Relaxed crystal structures

BiCuSe (Pmn21), relaxed in r2SCAN:
{"group": "Pmn2_1", "cell": {"a": 3.901, "b": 5.354, "c": 6.456}, "sites": [["Cu", "2a", 0, 0.1943, 0], ["Bi", "2a", 0, 0.4685, 0.3715], ["Se", "2a", 0, 0.0508, 0.6293]]}

AgSbSe (Pmn21), relaxed in r2SCAN:
{"group": "Pmn2_1", "cell": {"a": 4.01, "b": 5.558, "c": 6.803}, "sites": [["Ag", "2a", 0, 0.2317, 0], ["Sb", "2a", 0, 0.4389, 0.3802], ["Se", "2a", 0, 0.0787, 0.6122]]}

CuAsSe (Pmn21), relaxed in r2SCAN:
{"group": "Pmn2_1", "cell": {"a": 3.742, "b": 5.012, "c": 6.033}, "sites": [["Cu", "2a", 0, 0.2555, 0], ["As", "2a", 0, 0.4474, 0.3786], ["Se", "2a", 0, 0.0672, 0.6173]]}

CuSbS (Pmn21), relaxed in r2SCAN:
{"group": "Pmn2_1", "cell": {"a": 3.664, "b": 5.183, "c": 6.215}, "sites": [["Cu", "2a", 0, 0.1975, 0], ["Sb", "2a", 0, 0.447, 0.3796], ["S", "2a", 0, 0.0665, 0.621]]}

CuSbTe (Pmn21), relaxed in r2SCAN:
{"group": "Pmn2_1", "cell": {"a": 4.031, "b": 5.351, "c": 6.718}, "sites": [["Cu", "2a", 0, 0.2514, 0], ["Sb", "2a", 0, 0.4694, 0.3658], ["Te", "2a", 0, 0.0411, 0.6266]]}
